Relaxed point defects in AlN (Fm-3m)

Each is one defect in a periodic cell, named by the atoms that it adds and removes. Nearby atoms may have rearranged, and its site needn't be the most stable one. Unless it was free, the lattice is the bulk crystal's, which may come from another functional.

One interstitial Co atom (Al39CoN39, charge +3, atomic moments summing to 3.4 μB), loosely relaxed in r2SCAN:
79
Lattice="-6.0568 4.0379 6.0568 -6.0568 -6.0568 4.0379 6.0568 4.0379 6.0568" pbc="T T T"
Al -1.778 -0.3 1.715
N -2.013 -2.077 2.007
N 0.027 -0.015 2.004
Co -2.82 1.006 3.028
Al -4.049 -4.041 4.034
N -4.048 -2.04 4.044
Al 0.045 -0.007 4.045
N -4.099 2.022 4.038
N 0.029 2.03 4.048
Al 2.022 2.015 4.039
Al -2.019 -2.075 4.058
N -1.967 -0.084 4.122
Al -4.28 -0.178 4.213
Al -1.774 2.321 4.34
Al -6.014 -4.034 6.044
N -4.043 -4.044 6.057
Al -4.036 -2.053 6.087
N -6.061 -2.019 6.057
N -2.033 -2.019 6.065
Al -6.102 0.002 6.087
N -4.048 -0.003 6.074
Al -2.02 -0.009 6.117
N -0.004 0.01 6.06
N -6.064 2.014 6.052
Al -4.048 2.022 6.079
N -2.014 2.03 6.114
Al 0.058 2.017 6.123
N 2.026 2.021 6.064
N -8.068 -1.962 8.08
Al -5.997 -1.965 8.066
N -4.032 -2.018 8.076
Al -2.02 -2.029 8.064
Al -8.091 -0.001 8.072
N -6.057 -0.002 8.073
Al -4.032 -0.001 8.074
N -2.023 -0.001 8.074
Al 0.002 -0.002 8.073
Al -5.998 1.962 8.082
N -4.033 2.015 8.07
Al -2.022 2.027 8.083
N 0.002 2.019 8.089
Al 2.013 1.986 8.081
Al -4.037 4.038 8.069
N -2.033 4.045 8.082
Al -0.043 4.035 8.077
N 1.956 4.032 8.071
N -2.015 -2.034 10.033
Al -2.022 0.005 10.03
N -10.087 -2.022 10.082
N -6.063 -2.015 10.096
Al -4.048 -2.024 10.067
N -8.093 0.006 10.095
Al -6.103 -0.004 10.059
N -4.05 0.001 10.073
N -0.007 -0.013 10.087
N -6.061 2.016 10.091
N -2.035 2.016 10.081
Al -0.049 1.974 10.091
Al -4.037 2.05 10.059
N -4.042 4.041 10.089
Al -2.039 4.03 10.077
N -0.06 4.023 10.104
N -2.03 6.049 10.082
Al -0.039 6.056 10.088
Al -8.091 -1.949 10.167
Al -4.278 0.174 11.936
N -1.97 0.077 12.025
Al -2.035 5.984 12.036
Al -8.097 0.005 12.125
N -6.116 0.011 12.099
N -4.047 2.038 12.102
Al -6.104 2.06 12.113
Al -2.018 2.071 12.087
Al -4.046 4.039 12.111
N -2.034 4.029 12.106
N -6.052 2.016 14.114
Al -4.042 2.049 14.122
N -4.044 4.036 14.129
Al -5.999 2.019 16.08

One interstitial Co atom (Al39CoN39, charge +1, atomic moments summing to 1.8 μB), loosely relaxed in r2SCAN:
79
Lattice="-6.0568 4.0379 6.0568 -6.0568 -6.0568 4.0379 6.0568 4.0379 6.0568" pbc="T T T"
Al -1.921 -0.098 1.919
N -2.014 -2.047 2.012
N 0.02 -0.013 2.005
Co -3.229 1.218 3.235
Al -4.04 -4.05 4.037
N -4.047 -2.094 4.049
Al -2 -2.034 4.033
Al 0.017 -0.02 4.029
N 0.081 2.029 4.048
Al 2.042 2 4.04
N -1.931 -0.084 4.057
Al -4.242 -0.296 4.231
N -4.236 2.202 4.216
Al -1.712 2.218 4.243
Al -6.039 -4.05 6.035
Al -2.014 -0.003 6.04
N 2.035 1.991 6.044
Al 2.03 4.014 6.042
N 4.043 4.022 6.033
N -4.029 -4.048 6.065
Al -4.024 -2.084 6.106
N -6.042 -2.021 6.056
N -2.024 -2.031 6.06
Al -6.102 0.001 6.082
N -4.048 -0.022 6.08
N 0.012 0.002 6.055
N -6.094 2.012 6.083
Al -4.059 2.039 6.094
N -1.994 2.03 6.084
Al 0.067 2.006 6.112
N 1.998 3.947 7.994
N -8.051 -1.994 8.08
Al -5.994 -1.972 8.067
N -4.021 -2.025 8.08
Al -2.016 -2.01 8.073
Al -8.084 -0.006 8.062
N -6.056 -0.001 8.062
Al -4.02 0.003 8.056
N -2.022 0.006 8.062
Al -0.004 -0.006 8.066
Al -6.049 2.006 8.069
N -4.031 2.024 8.052
Al -2.006 2.017 8.066
N 0.005 2.002 8.08
Al 2.033 1.992 8.065
N -2.007 4.04 8.073
Al 0.015 4.03 8.069
Al -4.034 4.05 8.066
Al -6.109 -0.006 10.032
N -4.048 0.005 10.013
Al -4.028 2.066 10.025
N -10.088 -1.987 10.118
Al -8.079 -1.985 10.132
N -6.055 -2.022 10.08
N -8.078 0.001 10.085
Al -2.009 -0.016 10.072
N 0.008 -0.012 10.073
N -6.036 1.999 10.082
N -2.026 2.013 10.071
Al -0.054 1.952 10.087
N -4.03 4.032 10.075
Al -2.017 4.021 10.083
N -0.031 4.008 10.101
N -2.017 6.044 10.087
Al -0.054 6.073 10.109
Al -4.243 0.195 11.813
N -1.929 0.015 12.023
Al -8.073 -0.003 12.108
N -6.087 0.006 12.086
N -4.047 2.041 12.083
Al -2.014 1.995 12.103
Al -6.096 2.057 12.113
Al -4.033 4.026 12.097
N -2.026 4.017 12.105
Al -2.024 6.033 12.099
N -6.089 2.047 14.121
Al -4.055 2.062 14.141
N -4.03 4.027 14.122
Al -6.045 2.018 16.129

One interstitial Co atom (Al39CoN39, charge -1), loosely relaxed in r2SCAN:
79
Lattice="-6.0568 4.0379 6.0568 -6.0568 -6.0568 4.0379 6.0568 4.0379 6.0568" pbc="T T T"
Al -1.857 -0.17 1.853
N -2.008 -2.066 2.004
N 0.035 -0.018 1.997
Co -3.034 1.009 3.034
Al -4.042 -4.031 4.037
Al -0.004 -0.015 4.045
Al 2.015 2.006 4.042
N -4.055 -2.061 4.059
Al -2.009 -2.017 4.05
N 0.035 2.034 4.054
Al -4.207 -0.174 4.205
N -1.871 -0.151 4.182
N -4.186 2.175 4.182
Al -1.853 2.19 4.203
Al -6.062 -4.029 6.045
Al -4.05 2.031 6.048
N 2.024 1.973 6.022
N -4.042 -4.037 6.074
Al -4.031 -2.053 6.095
N -2.026 -2.055 6.1
N -6.023 -1.988 6.059
Al -6.091 0.001 6.083
N -4.052 -0.015 6.097
Al -2.015 -0.008 6.053
N 0.025 -0.002 6.087
N -6.095 2.012 6.088
N -2.006 2.039 6.092
Al 0.031 2.008 6.089
Al 2.01 4.024 6.059
N 1.878 3.885 7.926
N -8.063 -1.975 8.085
Al -6.026 -1.99 8.071
N -4.031 -2.025 8.092
Al -2.017 -2.021 8.082
Al -8.09 -0.002 8.074
N -6.058 -0.002 8.073
Al -4.026 -0.001 8.072
N -2.035 -0.001 8.073
Al -0.002 -0.002 8.073
Al -6.028 1.988 8.075
N -4.032 2.022 8.054
Al -2.018 2.017 8.063
N -0.03 1.984 8.073
Al 2.011 2.015 8.067
Al -4.041 4.049 8.066
Al 0.007 4.027 8.06
N -2.015 4.055 8.07
N -4.05 0.012 10.048
N -2.027 2.049 10.047
N -10.089 -1.974 10.125
Al -8.083 -1.981 10.123
N -6.092 -2.015 10.059
N -2.005 -2.043 10.056
N -8.082 0.017 10.097
Al -6.086 -0.003 10.063
Al -2.014 0.003 10.091
N 0.025 0 10.06
N -6.021 1.983 10.086
Al -4.031 2.05 10.052
Al -0.035 1.983 10.083
N -4.042 4.035 10.072
Al -2.017 4.03 10.079
N -0.037 4.017 10.108
N -2.017 6.036 10.094
Al 0.004 6.067 10.105
Al -4.202 0.17 11.942
N -1.876 0.143 11.962
Al -8.073 0.004 12.123
N -6.093 0.017 12.094
Al -2.01 2.013 12.097
Al -6.09 2.052 12.119
N -4.053 2.058 12.089
Al -4.044 4.029 12.109
N -2.029 4.018 12.106
Al -2.028 6.017 12.08
Al -4.046 2.024 14.137
N -6.088 2.052 14.13
N -4.025 4.038 14.13
Al -6.027 2.026 16.116

One interstitial Co atom (Al39CoN39, atomic moments summing to 0.9 μB), loosely relaxed in r2SCAN:
79
Lattice="-6.0568 4.0379 6.0568 -6.0568 -6.0568 4.0379 6.0568 4.0379 6.0568" pbc="T T T"
Al -1.903 -0.128 1.888
N -2.012 -2.052 2.005
N 0.019 -0.009 1.998
Co -3.091 1.007 3.267
Al -4.047 -4.042 4.039
Al -1.997 -2.044 4.046
Al 0.024 -0.023 4.038
N 0.057 2.041 4.042
Al 2.028 2.005 4.038
N -4.064 -2.091 4.051
N -1.845 -0.173 4.114
N -4.213 2.222 4.136
Al -4.3 -0.283 4.241
Al -1.772 2.268 4.197
Al -6.065 -4.039 6.04
Al -2.008 -0.012 6.029
Al -4.052 2.038 6.031
N 2.028 1.986 6.03
Al 2.017 4.021 6.043
N -4.043 -4.043 6.068
Al -4.027 -2.077 6.104
N -2.024 -2.051 6.082
N -6.041 -2.004 6.053
Al -6.108 0.007 6.095
N -4.056 -0.021 6.088
N 0.025 0.001 6.07
N -6.09 2.013 6.08
N -1.998 2.039 6.068
Al 0.045 2.006 6.09
N 1.95 3.937 7.948
N -4.03 2.026 8.047
N -8.05 -1.956 8.079
Al -6 -1.965 8.067
N -4.024 -2.02 8.083
Al -2.014 -2.011 8.074
Al -8.086 0.007 8.073
N -6.052 0.006 8.073
Al -4.02 0.011 8.064
N -2.032 0.008 8.06
Al -0.01 -0.001 8.063
Al -6.033 2.003 8.072
Al -2.018 2.021 8.053
N -0.013 1.999 8.07
Al 2.02 2.01 8.061
Al -4.04 4.047 8.061
N -2.012 4.048 8.068
Al 0.015 4.034 8.057
N -10.092 -1.978 10.117
Al -8.083 -1.972 10.13
N -6.072 -2.017 10.066
N -2.011 -2.035 10.069
N -8.076 0.011 10.094
Al -6.075 -0.002 10.067
N -4.041 0.004 10.054
Al -2.02 -0.004 10.078
N 0.003 -0.008 10.07
N -6.014 1.979 10.086
Al -4.031 2.044 10.051
N -2.032 2.028 10.057
Al -0.067 1.952 10.076
N -4.036 4.034 10.072
Al -2.026 4.028 10.076
N -0.061 4.008 10.104
N -2.017 6.043 10.091
Al -0.02 6.077 10.101
Al -4.164 0.149 11.948
N -1.941 0.079 12.004
Al -8.072 -0.001 12.119
N -6.076 0.007 12.094
Al -6.08 2.043 12.117
N -4.045 2.049 12.087
Al -2.019 2.014 12.093
Al -4.036 4.03 12.104
N -2.028 4.024 12.106
Al -2.026 6.029 12.086
N -6.095 2.061 14.128
Al -4.055 2.058 14.135
N -4.031 4.039 14.127
Al -6.039 2.022 16.121

One interstitial Co atom (Al39CoN39, charge +2, atomic moments summing to 2.6 μB), loosely relaxed in r2SCAN:
79
Lattice="-6.0568 4.0379 6.0568 -6.0568 -6.0568 4.0379 6.0568 4.0379 6.0568" pbc="T T T"
Al -1.726 -0.295 1.669
N -2.009 -2.072 1.996
N 0.052 -0.014 1.992
Co -2.829 0.809 3.021
Al -4.047 -4.03 4.039
N -4.055 -2.031 4.048
N 0.007 2.033 4.044
Al 2.012 2.019 4.036
N -4.08 2.064 4.024
Al -2.014 -2.058 4.058
Al 0.041 -0.005 4.051
Al -4.31 -0.166 4.246
N -1.911 -0.111 4.181
Al -1.859 2.29 4.248
Al -6.047 -4.029 6.047
N -4.048 -4.038 6.059
Al -4.04 -2.053 6.092
N -6.057 -2.009 6.058
N -2.032 -2.028 6.077
Al -6.113 0.001 6.101
N -4.055 -0.001 6.088
Al -2.012 -0.006 6.111
N 0.007 0.013 6.072
N -6.06 2.016 6.05
Al -4.04 2.023 6.056
N -2.018 2.038 6.086
Al 0.031 2.019 6.097
N 2.022 2.015 6.05
N 1.908 3.999 8.04
N -8.069 -1.952 8.088
Al -6.015 -1.975 8.072
N -4.038 -2.017 8.08
Al -2.02 -2.024 8.061
Al -8.093 0.004 8.08
N -6.055 0.001 8.081
Al -4.029 -0.002 8.082
N -2.026 0.002 8.075
Al 0.001 0.008 8.073
Al -5.99 1.961 8.083
N -4.029 2.018 8.066
Al -2.024 2.024 8.075
N -0.013 2.017 8.083
Al 2.006 2.003 8.073
Al -4.03 4.045 8.065
N -2.029 4.048 8.076
Al -0.041 4.039 8.07
N -2.012 -2.034 10.015
N -10.083 -2.013 10.082
Al -8.087 -1.957 10.145
N -6.071 -2.012 10.088
Al -4.056 -2.026 10.075
N -8.088 0.016 10.101
Al -6.083 0 10.079
N -4.043 0 10.089
Al -2.022 0.005 10.066
N -0.003 -0.009 10.084
N -6.048 2.011 10.087
Al -4.035 2.046 10.069
N -2.035 2.02 10.08
Al -0.054 1.974 10.089
N -4.043 4.045 10.085
Al -2.04 4.03 10.079
N -0.069 4.031 10.109
N -2.028 6.046 10.082
Al -0.021 6.07 10.084
Al -4.206 0.167 11.997
Al -2.035 5.982 12.031
Al -8.089 0.009 12.126
N -6.095 0.018 12.104
N -1.985 0.107 12.069
Al -6.092 2.058 12.111
N -4.055 2.056 12.099
Al -2.025 2.052 12.098
Al -4.052 4.042 12.116
N -2.036 4.028 12.109
N -6.058 2.03 14.115
Al -4.045 2.046 14.116
N -4.041 4.045 14.137
Al -5.981 2.025 16.067

One interstitial Co atom (Al39CoN39, charge +4, atomic moments summing to 4.2 μB), loosely relaxed in r2SCAN:
79
Lattice="-6.0568 4.0379 6.0568 -6.0568 -6.0568 4.0379 6.0568 4.0379 6.0568" pbc="T T T"
Al -1.762 -0.25 1.761
N -2.011 -2.056 2.013
N 0.043 -0.01 2.01
Co -3.027 1.007 3.027
Al -4.04 -4.048 4.039
N -4.045 -2.06 4.045
Al -2.014 -2.074 4.048
Al 0.061 -0.002 4.043
N 0.043 2.026 4.042
Al 2.034 2.01 4.037
N -1.981 -0.031 4.074
N -4.077 2.052 4.065
Al -4.296 -0.253 4.284
Al -1.763 2.267 4.29
Al -5.996 -4.038 6.047
N -6.055 2.015 6.048
N -4.032 -4.048 6.055
Al -4.03 -2.076 6.106
N -6.062 -2.026 6.057
N -2.033 -2.009 6.051
Al -6.116 0.007 6.102
N -4.049 -0.006 6.091
Al -2.018 0.002 6.115
N -0.009 0.015 6.052
Al -4.045 2.027 6.109
N -2.014 2.026 6.096
Al 0.057 2.018 6.116
N 2.03 2.022 6.066
N 0.004 4.04 6.06
N 1.98 4.003 8.043
N -8.069 -1.984 8.076
Al -6.003 -1.973 8.066
N -4.03 -2.022 8.073
Al -2.018 -2.025 8.065
Al -8.085 -0.001 8.074
N -6.059 -0.001 8.073
Al -4.03 -0.002 8.073
N -2.017 -0.002 8.073
Al -0.002 -0.001 8.073
Al -6.001 1.97 8.081
N -4.029 2.018 8.073
Al -2.018 2.022 8.083
N 0.006 2.02 8.091
Al 2.015 1.958 8.077
Al -4.023 4.043 8.069
N -2.027 4.038 8.082
Al -0.064 4.028 8.072
Al -4.044 -2.03 10.037
Al -6.113 -0.009 10.044
Al -2.017 -0.005 10.031
Al -4.029 2.072 10.041
N -10.082 -2.025 10.078
Al -8.085 -1.969 10.149
N -2.013 -2.03 10.051
N -8.086 -0.001 10.093
N -4.047 0.002 10.055
N -0.007 -0.019 10.095
N -6.061 2.024 10.09
N -2.032 2.006 10.097
Al -0.059 1.956 10.092
N -4.032 4.044 10.09
Al -2.036 4.033 10.086
N -0.045 4.028 10.099
N -2.027 6.054 10.085
Al -0.063 6.063 10.092
Al -4.294 0.249 11.863
Al -8.093 0.002 12.119
N -6.102 0.005 12.103
N -1.984 0.028 12.073
Al -6.116 2.077 12.11
N -4.045 2.057 12.102
Al -2.015 2.074 12.099
Al -4.042 4.046 12.107
N -2.031 4.038 12.112
Al -2.03 6.005 12.056
N -6.051 2.014 14.112
Al -4.042 2.078 14.125
N -4.042 4.037 14.13
Al -5.999 2.018 16.087

C in place of one N atom (Al39CN38, charge +1, atomic moments summing to 1.3 μB), relaxed in r2SCAN:
78
Lattice="-6.0568 4.0379 6.0568 -6.0568 -6.0568 4.0379 6.0568 4.0379 6.0568" pbc="T T T"
N -2.023 -2.025 2.022
Al -2.029 -0.007 2.018
N -0.017 -0.011 2.016
Al -4.05 -4.063 3.982
N -4.037 -2.027 4.048
Al -2.016 -2.014 4.037
Al -4.036 0.007 4.039
N -2.019 0.004 4.037
Al -0.001 0 4.035
N -4.037 2.018 4.031
Al -2.03 2.022 4.034
N 0.008 2.023 4.025
Al 2.033 2.049 4.09
Al -6.124 -4.053 6.041
Al -4.038 2.017 6.049
N -4.039 4.019 6.034
C -4.037 -4.036 6.055
N -6.052 -2.025 6.056
Al -4.018 -1.978 6.081
N -2 -2.003 6.057
Al -6.056 0.007 6.054
N -4.036 0.009 6.059
Al -2.01 0.01 6.054
N 0.006 0.01 6.051
N -6.059 2.016 6.055
N -2.011 2.022 6.051
Al 0.004 2.025 6.063
N 2.022 2.023 6.064
Al -2.015 4.034 6.051
N 4.037 4.039 6.058
Al -4.055 4.001 8.049
N -8.074 -2.017 8.071
Al -6.058 -2.01 8.079
N -4.034 -1.995 8.095
Al -2.007 -2.005 8.083
Al -8.078 -0.001 8.066
N -6.063 0.002 8.079
Al -4.036 0.006 8.08
N -2.015 0.007 8.075
Al -0.003 0.001 8.066
Al -6.063 2.014 8.076
N -4.037 2.014 8.071
Al -2.017 2.016 8.076
N 0.001 2.023 8.077
Al 2.021 2.019 8.072
N -2.022 4.049 8.074
Al 0.012 4.039 8.077
N 2.02 4.034 8.08
N -6.057 -2.016 10.096
Al -4.035 -2.009 10.1
N -8.081 0 10.104
Al -6.044 0.002 10.096
N -4.036 0.006 10.099
Al -2.028 0.001 10.09
N -0.007 -0.002 10.087
N -6.055 2.02 10.092
Al -4.038 2.017 10.091
N -2.02 2.022 10.092
Al -0.001 2.021 10.093
Al -2.016 4.04 10.093
N 0.003 4.039 10.095
N -4.037 4.051 10.082
N -2.01 6.063 10.1
Al 0.012 6.06 10.096
Al -8.006 0.02 12.126
N -6.042 0.003 12.113
Al -4.037 0.002 12.112
N -2.032 0.001 12.111
Al -6.045 2.03 12.112
N -4.036 2.028 12.107
Al -2.029 2.022 12.109
Al -4.038 4.043 12.115
N -2.017 4.038 12.109
Al -2.014 6.061 12.121
Al -0.01 8.067 12.103
N -6.053 2.022 14.128
Al -4.039 2.014 14.125
N -4.039 4.039 14.122

C in place of one N atom (Al39CN38, charge +3), loosely relaxed in r2SCAN:
78
Lattice="-6.0568 4.0379 6.0568 -6.0568 -6.0568 4.0379 6.0568 4.0379 6.0568" pbc="T T T"
N -2.016 -2.031 2.039
Al -2.044 -0.026 2.024
N -0.007 -0.028 1.996
N 0.256 2.019 3.783
Al -4.064 -4.044 3.898
Al -2.01 -2.03 4.047
Al -4.047 0.013 4.035
N -2.002 0.03 4.033
Al 0.022 -0.013 4.009
N -4.059 2.036 4.048
Al -2.124 2.028 4.016
N -4.037 -2.063 4.079
Al 2.211 2.027 4.274
Al -6.298 -4.05 5.872
N -6.054 -2.004 6.033
Al -6.061 0.023 6.044
N -4.031 0.032 6.047
Al -2.002 0.027 6.037
N 0.007 0.032 6.027
N -1.971 2.034 6.01
N 0.014 4.009 6.037
N -2.046 -2.058 6.057
Al -4.034 -1.883 6.062
N -6.049 2.017 6.061
Al -4.046 2.017 6.054
N 2.034 2.018 6.11
N 4.037 4.037 6.058
Al 0.025 2.028 6.156
C -4.59 -4.036 6.609
N -2.014 0.009 8.049
N -8.06 -2.044 8.068
Al -6.031 -2.009 8.05
N -4.009 -1.993 8.076
Al -1.996 -1.998 8.072
Al -8.068 -0.014 8.064
N -6.063 -0.007 8.077
Al -4.032 0.016 8.069
Al -0.016 -0.004 8.061
Al -6.06 1.991 8.081
N -4.022 1.993 8.064
Al -2.007 2.011 8.081
N 0.001 2.027 8.094
Al 2.034 2.018 8.088
Al -4.044 3.904 8.074
Al 0.022 4.035 8.085
N 2.022 4.027 8.094
N -2.051 4.074 8.078
Al -2.062 -0.002 10.038
N -10.103 -1.981 10.13
Al -8.068 -2.017 10.089
Al -4.029 -2 10.12
N -8.126 -0.011 10.146
Al -6.038 -0.009 10.08
N -4.037 -0.006 10.083
N -0.014 -0.003 10.056
N -6.051 2.011 10.093
Al -4.03 1.995 10.098
N -2.017 2.01 10.091
Al -0.003 2.038 10.085
N -4.01 4.023 10.087
Al -1.999 4.015 10.094
N 0.004 4.04 10.088
N -1.976 6.057 10.105
Al 0.013 6.058 10.104
Al -7.926 -0.004 12.137
N -6.021 -0.008 12.1
Al -4.05 0.003 12.105
N -2.077 0.002 12.106
Al -6.038 2.025 12.1
N -4.039 2.025 12.106
Al -2.046 2.041 12.108
Al -4.036 4.018 12.129
N -2.013 4.036 12.109
Al -0.008 8.056 12.097
Al -1.965 6.057 12.163
N -6.054 2.025 14.116
Al -4.051 2.02 14.12
N -4.034 4.03 14.105

C in place of one N atom (Al39CN38, atomic moments summing to 0.7 μB), loosely relaxed in r2SCAN:
78
Lattice="-6.0568 4.0379 6.0568 -6.0568 -6.0568 4.0379 6.0568 4.0379 6.0568" pbc="T T T"
N -2.026 -2.022 2.016
Al -2.02 -0.003 2.019
N -0.023 -0.025 2.016
Al -4.016 -4.067 4.006
N -4.035 -2.027 4.048
Al -2.014 -2.016 4.036
Al -4.035 0.005 4.039
N -2.02 0.001 4.036
Al -0.002 0.002 4.037
N -4.038 2.016 4.027
Al -2.02 2.021 4.039
N -0.021 2.023 4.062
Al 1.999 2.053 4.066
N -6.06 2.017 6.05
Al -4.037 2.018 6.049
N -4.037 4.014 6.027
Al -6.063 -4.053 6.078
C -4.037 -4.035 6.055
N -6.06 -2.01 6.058
Al -4.019 -1.997 6.087
N -1.993 -1.99 6.057
Al -6.056 0.004 6.054
N -4.034 0.008 6.056
Al -2.011 0.007 6.055
N 0.01 0.007 6.057
N -2.021 2.019 6.06
Al -0.004 2.022 6.061
N 2.019 2.025 6.062
N 0.002 4.04 6.06
Al -4.054 4.021 8.043
N -8.076 -2.016 8.07
Al -6.061 -2.011 8.08
N -4.037 -1.99 8.103
Al -2.014 -2.008 8.077
Al -8.069 0.002 8.068
N -6.053 0.006 8.069
Al -4.036 0.007 8.08
N -2.013 0.007 8.08
Al 0.003 0.001 8.073
Al -6.062 2.017 8.074
N -4.039 2.016 8.073
Al -2.018 2.02 8.076
N 0.006 2.019 8.08
Al 2.021 2.017 8.074
N -2.013 4.033 8.072
Al 0.001 4.041 8.075
N 2.019 4.036 8.078
Al -8.07 -2.022 10.087
Al -4.037 -2.009 10.1
N -2.019 -2.017 10.094
N -8.053 0.001 10.068
Al -6.054 0.002 10.091
N -4.036 0.008 10.102
Al -2.017 0.001 10.1
N 0.004 -0.002 10.094
N -6.053 2.022 10.094
Al -4.038 2.019 10.09
N -2.018 2.022 10.094
Al 0.005 2.017 10.099
Al -2.021 4.044 10.087
N 0.002 4.039 10.092
N -4.038 4.051 10.082
N -2.021 6.063 10.093
Al 0 6.06 10.087
Al -8.067 0.02 12.09
N -6.054 0.004 12.111
Al -4.037 0.002 12.112
N -2.02 0.001 12.113
Al -6.054 2.027 12.111
N -4.036 2.026 12.108
Al -2.017 2.02 12.112
Al -4.037 4.044 12.113
N -2.022 4.042 12.106
Al -2.02 6.06 12.114
Al -0.004 8.07 12.11
N -6.055 2.021 14.131
Al -4.037 2.014 14.124
N -4.036 4.037 14.125

C in place of one N atom (Al39CN38, charge +2, atomic moments summing to 2.1 μB), relaxed in r2SCAN:
78
Lattice="-6.0568 4.0379 6.0568 -6.0568 -6.0568 4.0379 6.0568 4.0379 6.0568" pbc="T T T"
N -2.017 -2.017 2.021
Al -2.034 -0.001 2.019
N 0.006 0.009 2.019
Al -4.036 -4.03 3.957
N -4.037 -2.018 4.04
Al -2.011 -2.013 4.03
Al -4.036 0.015 4.032
N -2.019 0.004 4.037
Al -0.006 -0.002 4.042
N -4.037 2.028 4.041
Al -2.033 2.023 4.038
N 0.004 2.022 4.031
Al 2.02 2.016 4.116
Al -4.037 -1.929 6.047
Al -6.141 -4.034 6.054
C -4.037 -4.036 6.055
N -6.051 -2.021 6.054
N -2.022 -2.023 6.054
Al -6.062 0.016 6.053
N -4.036 0.019 6.056
Al -2.011 0.015 6.051
N 0 0.003 6.051
N -6.058 2.024 6.057
Al -4.037 2.015 6.053
N -2.016 2.025 6.055
Al -0.003 2.025 6.068
N 2.02 2.022 6.068
Al 2.02 4.042 6.067
N -8.077 -2.017 8.073
Al -6.063 -2.012 8.079
N -4.036 -2.025 8.062
Al -2.009 -2.012 8.08
Al -8.071 -0.002 8.062
N -6.057 -0.001 8.075
Al -4.036 0.009 8.076
N -2.015 -0.001 8.073
Al -0.002 -0.002 8.06
Al -6.062 2.008 8.078
N -4.037 2.005 8.073
Al -2.012 2.008 8.077
N 0 2.021 8.077
Al 2.02 2.024 8.068
Al -4.036 3.953 8.083
N -2.022 4.044 8.076
Al 0.016 4.037 8.078
N 2.019 4.038 8.08
N -10.094 -2.008 10.106
Al -8.067 -2.021 10.088
N -6.053 -2.016 10.095
N -2.021 -2.017 10.094
Al -0.008 -2.021 10.088
N -8.077 0.001 10.099
Al -6.041 0 10.092
N -4.036 -0.005 10.088
Al -2.032 -0.001 10.09
N 0.005 0.002 10.097
N -6.055 2.02 10.092
Al -4.037 2.009 10.098
N -2.02 2.019 10.091
Al -0.006 2.026 10.087
N -4.036 4.042 10.09
Al -2.011 4.036 10.1
N 0.002 4.043 10.096
N -2.021 6.06 10.09
Al 0.016 6.062 10.096
Al -7.989 0.001 12.113
N -6.039 0.003 12.113
Al -4.037 0.002 12.112
N -2.035 0.002 12.112
Al -6.039 2.024 12.11
N -4.036 2.024 12.106
Al -2.033 2.024 12.109
Al -4.037 4.037 12.119
N -2.016 4.041 12.109
Al -2.015 6.063 12.126
N -6.053 2.021 14.13
Al -4.037 2.02 14.119
N -4.036 4.04 14.118
